Relaxed structures from a DFT study of C on O's site next to Si on Al's site in Al2O3 (R-3c)

They can include metastable forms, forms that only their symmetry keeps from distorting, and reference structures, such as a clean host or a free molecule. Many lattices were held, and may come from another functional. Learned potentials proposed many of the starting structures, and made any amorphous part.

A supercell with the defect (75 Al, 1 C, 113 O and 1 Si atoms, charge -1), relaxed in r2SCAN:
190
Lattice="4.7596 10.9917 -4.3321 7.1393 -9.6178 -4.3321 -11.8989 -1.374 -4.3321" pbc="T T T"
Al -0.001 -0.006 -11.08
Al 0.004 -2.753 -10.595
Al -2.378 1.375 -10.59
Al 2.379 1.374 -10.593
O -0.718 -1.277 -9.767
O -3.3 0.003 -9.751
O 1.466 -0.007 -9.754
O -0.719 1.26 -9.765
O -3.106 2.867 -9.759
O 1.65 2.86 -9.751
O -3.105 5.387 -9.752
O -3.113 -5.382 -9.747
O -0.924 -4.113 -9.731
O -3.097 -2.861 -9.749
O 1.652 -2.859 -9.748
O 4.029 -1.261 -9.746
O 6.206 0.009 -9.734
O 4.023 1.265 -9.745
O -0.918 4.12 -9.747
Al -4.763 -5.498 -8.906
Al -0.002 -5.496 -8.905
Al -2.367 -1.363 -8.901
Al 2.387 -1.38 -8.905
Al 7.14 -1.364 -8.906
Al -4.761 2.749 -8.906
Al -0.004 2.739 -8.903
Al 4.757 2.747 -8.9
Al -2.377 6.864 -8.904
Al -4.761 -8.246 -8.43
Al -2.391 -4.115 -8.416
Al 2.383 -4.125 -8.425
Al -4.742 0.009 -8.397
Al 0.026 -0.004 -8.441
Al 4.762 0.002 -8.422
Al 9.521 -0.001 -8.431
Al -2.38 4.107 -8.413
Al 2.379 4.118 -8.425
Al -4.757 8.24 -8.427
O -3.835 -9.621 -7.585
O -6.408 -8.355 -7.58
O -1.652 -8.354 -7.582
O -4.031 -6.762 -7.582
O 0.716 -6.748 -7.572
O -6.219 -5.498 -7.581
O -1.467 -5.486 -7.574
O 3.294 -5.48 -7.561
O -4.038 -4.241 -7.583
O 0.725 -4.228 -7.582
O 5.492 -4.229 -7.581
O -6.416 -2.644 -7.587
O 3.112 -2.636 -7.579
O 7.867 -2.636 -7.578
O -3.83 -1.427 -7.631
O 0.934 -1.38 -7.587
O 5.681 -1.374 -7.579
O 10.442 -1.378 -7.581
O -6.404 -0.114 -7.572
O -1.602 -0.143 -7.649
O 3.113 -0.111 -7.579
O 7.869 -0.11 -7.577
O -4.044 1.533 -7.635
O 0.751 1.487 -7.605
O 5.485 1.485 -7.575
O 10.249 1.483 -7.584
O -1.452 2.735 -7.586
O 3.304 2.749 -7.581
O 8.061 2.747 -7.577
O -6.231 2.758 -7.583
O -4.036 4.03 -7.594
O 0.733 4.017 -7.582
O 5.485 4.015 -7.576
O -6.413 5.608 -7.58
O -1.65 5.604 -7.582
O 3.11 5.607 -7.582
O -3.842 6.868 -7.582
O 0.926 6.874 -7.595
O -6.405 8.13 -7.588
O -1.664 8.122 -7.574
O -4.032 9.727 -7.583
O -1.672 -2.613 -7.53
Al -7.139 -6.872 -6.735
Al -2.381 -6.871 -6.74
Al 2.374 -6.862 -6.728
Al -4.769 -2.749 -6.744
Al 0.009 -2.749 -6.742
Al 4.762 -2.749 -6.74
Al 9.517 -2.744 -6.736
Al -2.383 1.316 -6.715
Al -7.138 1.384 -6.733
Al 2.379 1.375 -6.738
Al 7.138 1.376 -6.728
Al -4.757 5.491 -6.736
Al 0.001 5.502 -6.741
Al 4.76 5.495 -6.735
Al -2.38 9.621 -6.738
Al 2.377 -9.607 -6.274
Al -4.759 -5.502 -6.257
Al -0.002 -5.499 -6.257
Al 4.757 -5.504 -6.262
Al -7.15 -1.38 -6.254
Al 2.383 -1.37 -6.256
Al 7.143 -1.37 -6.255
Al -9.528 2.748 -6.257
Al -4.74 2.735 -6.252
Al 4.759 2.748 -6.254
Al 0.009 2.761 -6.261
Al -2.382 6.871 -6.255
Al 2.381 6.88 -6.256
Al 7.143 6.867 -6.256
Si -2.4 -1.338 -6.17
O -3.251 -2.762 -5.468
O -0.739 -1.509 -5.459
O 4.031 -9.73 -5.407
O 1.638 -8.129 -5.395
O 6.414 -8.127 -5.403
O -0.925 -6.87 -5.412
O 3.835 -6.858 -5.393
O -3.107 -5.61 -5.416
O 1.646 -5.603 -5.41
O 6.408 -5.605 -5.416
O -5.473 -4.021 -5.41
O -0.72 -4.019 -5.408
O 4.034 -4.01 -5.413
O -8.07 -2.759 -5.417
O 1.459 -2.749 -5.417
O 6.22 -2.747 -5.415
O -10.249 -1.491 -5.417
O -5.531 -1.542 -5.403
O 4.032 -1.485 -5.415
O -7.881 0.108 -5.419
C -3.08 0.062 -5.437
O 1.65 0.108 -5.415
O 6.412 0.111 -5.414
O -10.444 1.376 -5.413
O -5.731 1.405 -5.409
O -0.825 1.427 -5.408
O 3.841 1.372 -5.412
O -7.892 2.649 -5.408
O 1.673 2.648 -5.425
O 6.403 2.637 -5.422
O -3.115 2.714 -5.42
O -5.493 4.238 -5.415
O 4.03 4.237 -5.416
O -0.718 4.255 -5.417
O -3.3 5.51 -5.407
O 1.464 5.505 -5.417
O 6.216 5.498 -5.417
O -0.725 6.771 -5.419
O 4.031 6.76 -5.418
O 1.658 8.35 -5.402
O 6.407 8.35 -5.42
O 3.843 9.61 -5.407
Al 4.757 -8.244 -4.575
Al -2.37 -4.134 -4.572
Al 2.383 -4.125 -4.573
Al -9.522 0 -4.577
Al -4.752 -0.006 -4.627
Al -0.025 0.027 -4.574
Al 4.767 0.001 -4.57
Al -2.373 4.119 -4.571
Al 2.382 4.125 -4.573
Al 4.759 8.244 -4.573
Al 2.378 -6.874 -4.086
Al 0.007 -2.758 -4.087
Al 4.758 -2.751 -4.095
Al -4.777 -2.735 -4.075
Al -2.43 1.322 -4.125
Al -7.136 1.375 -4.091
Al 2.381 1.375 -4.092
Al 0.001 5.5 -4.095
Al 4.759 5.496 -4.088
O -1.65 -2.855 -3.258
O 3.108 -2.861 -3.252
O 0.734 -1.272 -3.266
O -6.231 -0.004 -3.254
O 3.303 -0.003 -3.25
O 0.921 4.123 -3.252
O 3.107 -5.383 -3.247
O 0.923 -4.125 -3.247
O -4.067 -1.307 -3.179
O -1.407 0.008 -3.195
O -4.06 1.288 -3.183
O 0.753 1.266 -3.234
O -1.663 2.854 -3.248
O 3.112 2.863 -3.249
O 3.106 5.391 -3.248
Al -2.387 -1.357 -2.425
Al 2.375 -1.377 -2.414
Al -0.012 2.741 -2.42
Al -0.002 0 -1.921
